Relaxed surfaces of GdY17Ga6O36 (P1)

Miller indices refer to the conventional cell with roughly a = 8.9 Å, b = 8.8 Å, c = 12.4 Å, alpha = 90.0°, beta = 107.1°, gamma = 60.3°. A slab's termination, or an adsorbate's site, needn't be the most stable one. Unless it was free, the lattice is the bulk crystal's, which may come from another functional.

A (011) slab (12 Ga, 2 Gd, 72 O and 34 Y atoms, net moment 14 μB), relaxed in r2SCAN with the first 48 atoms held:
120
Lattice="8.9267 0 0 0.8957 12.9092 0 0 0 28.6837" pbc="T T F"
O 1.56 0.348 11.873
O 4.836 4.647 11.873
O 8.096 8.976 11.874
O 2.971 2.671 12.102
O 6.214 6.986 12.099
O 9.515 11.284 12.102
Y 5.2 2.519 12.268
Gd 8.469 6.824 12.279
Y 2.817 11.13 12.273
O 6.167 0.457 12.848
O 0.536 4.731 12.86
O 3.791 9.071 12.852
Ga 8.192 3.417 13.003
Ga 2.546 7.732 13.006
Ga 5.807 12.037 12.998
O 8.785 1.754 13.603
O 3.138 6.066 13.605
O 6.405 10.377 13.603
Y 2.104 1.479 13.728
Y 5.375 5.78 13.731
Y 8.649 10.098 13.732
O 6.664 3.616 14.061
O 1.025 7.931 14.074
O 4.281 12.227 14.061
O 4.475 1.886 14.609
O 7.743 6.186 14.623
O 2.092 10.5 14.611
Y 6.896 1.227 14.946
Y 1.255 5.527 14.949
Y 4.523 9.836 14.946
O 2.122 3.441 15.075
O 5.394 7.746 15.074
O 8.666 12.05 15.077
Ga 3.883 3.304 15.671
Ga 7.155 7.613 15.679
Ga 1.502 11.918 15.675
O 1.558 0.569 15.826
O 4.832 4.868 15.831
O 8.106 9.176 15.824
Y 3.805 0.181 16.402
Y 7.084 4.489 16.401
Y 1.429 8.794 16.4
O 7.823 2.376 16.568
O 2.169 6.684 16.571
O 5.445 10.983 16.572
O 5.953 0.402 16.804
O 9.23 4.706 16.797
O 3.576 9.009 16.801
O 5.947 0.789 7.913
O 9.219 5.091 7.911
O 3.567 9.4 7.912
Y 8.01 0.149 8.189
O 3.374 2.585 8.162
Y 2.355 4.45 8.189
O 6.647 6.892 8.155
Y 5.631 8.76 8.184
O 0.997 11.192 8.163
Ga 5.124 2.286 8.655
Ga 8.395 6.587 8.65
Ga 2.748 10.896 8.658
O 6.106 3.792 8.97
O 9.376 8.09 8.985
O 3.73 12.402 8.972
O 0.109 1.469 9.458
O 3.383 5.774 9.452
O 6.654 10.082 9.454
Y 8.252 3.639 9.56
Y 2.604 7.949 9.559
Y 5.877 12.253 9.561
O 1.552 3.696 9.999
O 4.826 8.003 9.99
O 8.101 12.303 9.997
Y 2.367 1.553 10.103
Y 5.633 5.857 10.096
Y 8.914 10.163 10.102
O 4.691 1.431 10.339
O 7.949 5.722 10.328
O 2.311 10.038 10.341
O 1.793 7.082 11.45
O 5.034 11.388 11.448
O 7.419 2.774 11.45
Y 8.232 0.521 11.62
Y 2.584 4.82 11.622
Y 5.844 9.137 11.616
Y 1.069 2.58 17.054
Y 4.344 6.882 17.057
Y 7.62 11.185 17.056
O 3.461 2.38 17.22
O 6.734 6.695 17.228
O 1.085 10.999 17.223
O 6.182 3.715 18.339
O 9.438 8.021 18.332
O 3.79 12.313 18.335
Y 6.908 1.498 18.57
Y 1.246 5.813 18.572
Y 4.524 10.106 18.57
O 0.255 1.287 18.677
O 3.524 5.609 18.689
O 6.805 9.898 18.676
Gd 4.072 3.419 19.15
Y 7.349 7.742 19.111
Y 1.698 12.04 19.107
O 1.738 3.615 19.204
O 5.047 7.917 19.209
O 8.325 12.209 19.212
O 4.826 1.359 19.713
O 8.079 5.718 19.7
O 2.41 10.014 19.703
Ga 3.606 0.037 20.022
Ga 6.89 4.372 20.02
Ga 1.219 8.668 20.017
Y 0.762 2.268 20.484
O 7.625 2.756 20.518
Y 4.046 6.593 20.491
O 1.973 7.064 20.517
Y 7.319 10.876 20.484
O 5.243 11.335 20.519
O 1.95 0.461 20.756
O 5.244 4.796 20.778
O 8.483 9.059 20.76

A (11-1) slab (12 Ga, 2 Gd, 72 O and 34 Y atoms, net moment 14 μB), relaxed in r2SCAN with the first 48 atoms held:
120
Lattice="8.9197 0 0 0.907 12.906 0 0 0 28.6836" pbc="T T F"
O 4.827 8.042 11.847
O 1.56 3.745 11.879
O 8.112 12.353 11.872
O 0.151 1.421 12.105
O 3.426 5.721 12.109
O 6.703 10.036 12.083
Y 8.332 3.529 12.272
Y 2.683 7.829 12.272
Y 5.963 12.143 12.262
O 6.086 3.913 12.852
O 9.356 8.214 12.855
O 3.719 12.516 12.85
Ga 5.135 2.352 13.001
Ga 8.412 6.647 13.007
Ga 2.762 10.957 13.003
O 3.375 2.482 13.604
O 6.648 6.764 13.604
O 1.002 11.089 13.603
Y 8.146 0.272 13.73
Y 2.506 4.57 13.736
Gd 5.771 8.877 13.733
O 5.727 0.931 14.059
O 9.004 5.228 14.067
O 3.345 9.533 14.067
O 7.913 2.661 14.616
O 2.27 6.961 14.622
O 5.546 11.284 14.629
Y 3.364 0.52 14.949
Y 6.634 4.818 14.952
Y 0.995 9.125 14.953
O 1.117 0.806 15.075
O 4.39 5.106 15.084
O 7.681 9.421 15.099
Ga 0.521 2.469 15.676
Ga 3.791 6.766 15.69
Ga 7.072 11.081 15.689
O 1.774 3.8 15.832
O 8.326 12.413 15.83
O 5.04 8.096 15.868
Y 6.453 1.565 16.412
Y 0.805 5.863 16.41
Y 4.083 10.169 16.421
O 4.223 1.715 16.577
O 7.495 6.017 16.578
O 1.858 10.317 16.578
O 6.09 3.691 16.812
O 9.367 7.989 16.811
O 3.722 12.297 16.808
O 6.463 3.79 7.915
O 0.82 8.092 7.913
O 4.094 12.399 7.911
Y 2.025 1.312 8.191
O 8.875 1.793 8.163
Y 5.3 5.61 8.187
O 3.231 6.094 8.164
Y 8.58 9.913 8.189
O 6.51 10.399 8.157
Ga 8.125 3.401 8.659
Ga 2.481 7.703 8.657
Ga 5.756 12.006 8.653
O 6.039 0.447 8.973
O 0.396 4.747 8.975
O 3.669 9.055 8.964
O 3.025 2.65 9.463
O 6.305 6.949 9.452
O 9.577 11.252 9.462
Y 5.325 2.477 9.563
Y 8.602 6.778 9.564
Y 2.958 11.082 9.564
O 1.509 0.333 9.999
O 4.784 4.634 9.997
O 8.063 8.935 9.995
Y 8.15 0.546 10.104
Y 2.505 4.846 10.108
Y 5.781 9.149 10.091
O 7.415 2.753 10.342
O 1.773 7.055 10.342
O 5.046 11.359 10.336
O 4.713 1.436 11.449
O 7.992 5.736 11.452
O 2.347 10.038 11.452
Y 2.324 1.62 11.625
Y 5.601 5.917 11.619
Y 8.879 10.226 11.618
Y 3.837 3.865 17.061
Y 7.115 8.17 17.069
Y 1.47 12.471 17.066
O 8.668 1.821 17.227
O 3.017 6.113 17.237
O 6.3 10.427 17.237
O 5.947 0.472 18.338
O 9.219 4.776 18.341
O 3.578 9.076 18.344
Y 3.625 0.597 18.573
Y 6.898 4.897 18.58
Y 1.256 9.198 18.583
O 2.813 2.739 18.682
O 6.094 7.037 18.691
O 9.376 11.346 18.705
Y 0.59 2.688 19.111
Y 3.869 6.987 19.117
Y 7.144 11.291 19.127
O 1.37 0.516 19.205
O 4.643 4.815 19.222
O 7.919 9.117 19.222
O 7.366 2.829 19.711
O 1.723 7.133 19.713
O 4.991 11.438 19.712
Ga 6.375 1.329 20.024
Ga 0.739 5.629 20.026
Ga 4.019 9.926 20.026
O 4.626 1.627 20.518
Y 3.616 3.495 20.491
O 7.91 5.925 20.524
Y 6.9 7.794 20.496
O 2.266 10.201 20.523
Gd 1.27 12.111 20.549
O 1.553 4.128 20.767
O 4.838 8.43 20.771
O 8.076 12.728 20.773
